Relaxed structures: R-3m Bi2Se3(0001) on R-3m Ge4As2Te7(0001)

1 cell of Bi2Se3(0001) on 1 of Ge4As2Te7(0001), with [11-20] along [1-210]; the film is strained by −0.1% and −0.1% in the plane and +0.3% along its normal. The learned potential PET-MAD placed the film on the substrate, for up to three pairs of terminations. DFT then relaxed up to 6 Å on each side of the interface, with the rest of the substrate held and the rest of the film rigid, and the same atoms of each slab alone.

The strained slab of R-3m Bi2Se3(0001) alone (6 Bi and 9 Se atoms), relaxed in r2SCAN+rVV10:
15
Lattice="4.1423 0 0 -2.0711 3.5873 0 0 0 40.32" pbc="T T F"
Se -0.009 2.39 6.935
Bi 2.061 1.194 8.479
Se 2.065 3.584 10.419
Bi -0.008 2.388 12.338
Se 2.063 1.192 13.902
Se 2.063 3.584 16.657
Bi -0.008 2.388 18.22
Se 2.063 1.192 20.161
Bi 2.063 3.584 22.102
Se -0.008 2.388 23.666
Se 2.063 1.192 26.42
Bi 2.063 3.584 27.984
Se -0.003 2.392 29.905
Bi 2.07 1.199 31.843
Se 0 0.003 33.385
